Relaxed surfaces of NaDyO2 (R-3m)

Miller indices refer to the conventional cell with roughly a = 3.4 Å, c = 16.4 Å. A slab's termination, or an adsorbate's site, needn't be the most stable one. Unless it was free, the lattice is the bulk crystal's, which may come from another functional.

A (10-14) slab (7 Dy, 7 Na and 14 O atoms), relaxed in r2SCAN+rVV10:
28
Lattice="3.3915 0 0 0 6.7072 0 0 0 29.8677" pbc="T T F"
Na 1.696 1.662 7.749
O 0 3.47 7.75
Dy 1.696 4.883 7.842
O 0 6.455 7.894
O 1.696 5.13 10.014
Dy 0 6.685 10.124
Na 0 3.297 10.172
O 1.696 1.472 10.281
O 0 0.12 12.421
Na 1.696 5.003 12.537
Dy 1.696 1.638 12.551
O 0 3.164 12.661
O 1.696 1.831 14.822
Na 0 0 14.934
Dy 0 3.354 14.934
O 1.696 4.876 15.045
O 0 3.543 17.207
Na 1.696 1.704 17.331
Dy 1.696 5.069 17.317
O 0 6.588 17.447
O 1.696 5.235 19.587
Dy 0 0.022 19.744
Na 0 3.411 19.696
O 1.696 1.577 19.854
O 0 0.252 21.974
Dy 1.696 1.824 22.025
O 0 3.237 22.118
Na 1.696 5.045 22.118

A (0001) slab (6 Dy, 6 Na and 12 O atoms), relaxed in r2SCAN+rVV10:
24
Lattice="3.3915 0 0 0 5.8742 0 0 0 31.6756" pbc="T T F"
Na 0 0.113 7.966
O 1.696 4.989 9.136
O 0 1.874 9.31
Dy 0 3.881 10.268
Dy 1.696 0.98 10.494
O 1.696 2.986 11.515
O 0 5.808 11.583
Na 0 1.989 13.134
Na 1.696 4.853 13.085
O 1.696 0.984 14.665
O 0 3.912 14.671
Dy 0 0 15.838
Dy 1.696 2.937 15.838
O 0 1.963 17.005
O 1.696 4.89 17.011
Na 0 3.886 18.542
Na 1.696 1.021 18.591
O 0 0.066 20.092
O 1.696 2.889 20.16
Dy 1.696 4.894 21.181
Dy 0 1.993 21.407
O 0 4 22.366
O 1.696 0.885 22.539
Na 0 5.761 23.709

A (10-17) slab (14 Dy, 14 Na and 28 O atoms), relaxed in r2SCAN+rVV10:
56
Lattice="6.783 0 0 -1.6957 8.7531 0 0 0 28.1299" pbc="T T F"
Na 5.085 8.426 7.677
O -0.083 6.943 8.286
O 3.478 6.941 8.292
Dy 1.697 5.529 8.617
Dy 5.091 5.413 8.762
O 0.044 4.067 8.976
O 3.351 4.079 8.993
Na 5.038 2.399 9.541
Na 1.724 2.462 9.535
O -0.004 0.6 9.996
O 3.398 0.619 10.143
Dy 0.019 7.885 10.319
Dy 3.377 7.872 10.332
O 1.692 6.352 10.64
O 5.094 6.344 10.732
Na 0.039 4.622 11.356
Na 3.354 4.619 11.361
O 5.088 2.87 11.931
O 1.695 2.87 11.956
Dy 0 1.377 12.215
Dy 3.391 1.364 12.256
O -0.012 8.627 12.503
O 3.404 8.625 12.513
Na 1.684 6.909 13.135
Na 5.099 6.914 13.113
O 3.38 5.165 13.737
O 0.011 5.178 13.777
Dy 5.088 3.684 14.046
Dy 1.695 3.66 14.084
O -0.011 2.166 14.353
O 3.403 2.179 14.393
Na 1.684 0.43 15.016
Na 5.099 0.435 14.995
O 1.683 7.473 15.617
O 5.099 7.47 15.627
Dy 0 5.967 15.915
Dy 3.392 5.98 15.874
O 1.695 4.474 16.199
O 5.088 4.474 16.174
Na -0.039 2.722 16.774
Na 3.429 2.725 16.769
O 1.689 1.001 17.398
O 5.091 0.992 17.49
Dy 1.71 8.225 17.798
Dy 5.069 8.212 17.811
O 3.385 6.725 17.987
O 0.004 6.744 18.134
Na 1.745 4.945 18.589
Na 5.059 4.883 18.595
O 3.432 3.265 19.137
O -0.044 3.277 19.154
Dy 1.692 1.931 19.368
Dy 5.086 1.815 19.513
O 0.083 0.401 19.844
O 3.305 0.403 19.838
Na 0.002 7.671 20.453

A (1 0 -1 10) slab (8 Dy, 8 Na and 16 O atoms), relaxed in r2SCAN+rVV10:
32
Lattice="3.3915 0 0 0 11.2027 0 0 0 26.4303" pbc="T T F"
O 0 1.709 7.744
Dy 1.696 0.403 8.291
Na 0 5.997 8.416
O 0 10.224 8.88
O 1.696 4.598 9.057
Dy 0 3.049 9.43
Na 1.696 8.813 9.729
O 1.696 1.656 10.121
O 0 7.018 10.499
Na 0 0.046 11.078
Dy 1.696 5.549 11.13
O 0 4.143 11.57
O 1.696 9.6 11.979
Na 1.696 2.547 12.39
Dy 0 8.173 12.488
O 1.696 6.748 13.056
O 0 0.953 13.374
Dy 1.696 10.73 13.943
Na 0 5.153 14.04
O 0 9.303 14.452
O 1.696 3.558 14.861
Dy 0 2.151 15.301
Na 1.696 7.654 15.353
O 1.696 0.683 15.931
O 0 6.045 16.309
Na 0 10.09 16.701
Dy 1.696 4.652 17
O 0 3.102 17.373
O 1.696 8.679 17.55
Na 1.696 1.704 18.014
Dy 0 7.298 18.139
O 1.696 5.991 18.687

A (10-14) slab (10 Dy, 10 Na and 20 O atoms), relaxed in r2SCAN+rVV10 with the first 10 atoms held:
40
Lattice="3.3915 0 0 0 6.7072 0 0 0 37.0211" pbc="T T F"
O 1.696 4.877 15.044
O 0 3.545 17.208
Na 1.696 1.715 17.318
Dy 1.696 5.068 17.318
O 0 6.592 17.429
O 1.696 5.26 19.592
Dy 0 0.076 19.703
Na 0 3.43 19.703
O 1.696 1.599 19.813
O 0 0.268 21.977
Na 1.696 1.665 7.749
O 0 3.472 7.75
Dy 1.696 4.886 7.843
O 0 6.458 7.894
O 1.696 5.132 10.013
Dy 0 6.687 10.124
Na 0 3.299 10.172
O 1.696 1.474 10.28
O 0 0.122 12.421
Dy 1.696 1.64 12.55
Na 1.696 5.006 12.536
O 0 3.167 12.659
O 1.696 1.836 14.821
Na 0 0.001 14.933
Dy 0 3.358 14.931
Dy 1.696 1.787 22.09
Na 1.696 5.143 22.088
O 0 3.309 22.2
O 1.696 1.978 24.362
Na 0 0.139 24.485
Dy 0 3.505 24.471
O 1.696 5.023 24.601
O 0 3.671 26.741
Na 1.696 1.846 26.849
Dy 1.696 5.165 26.897
O 0 0.013 27.008
O 1.696 5.394 29.127
Dy 0 0.259 29.178
O 1.696 1.673 29.272
Na 0 3.48 29.273
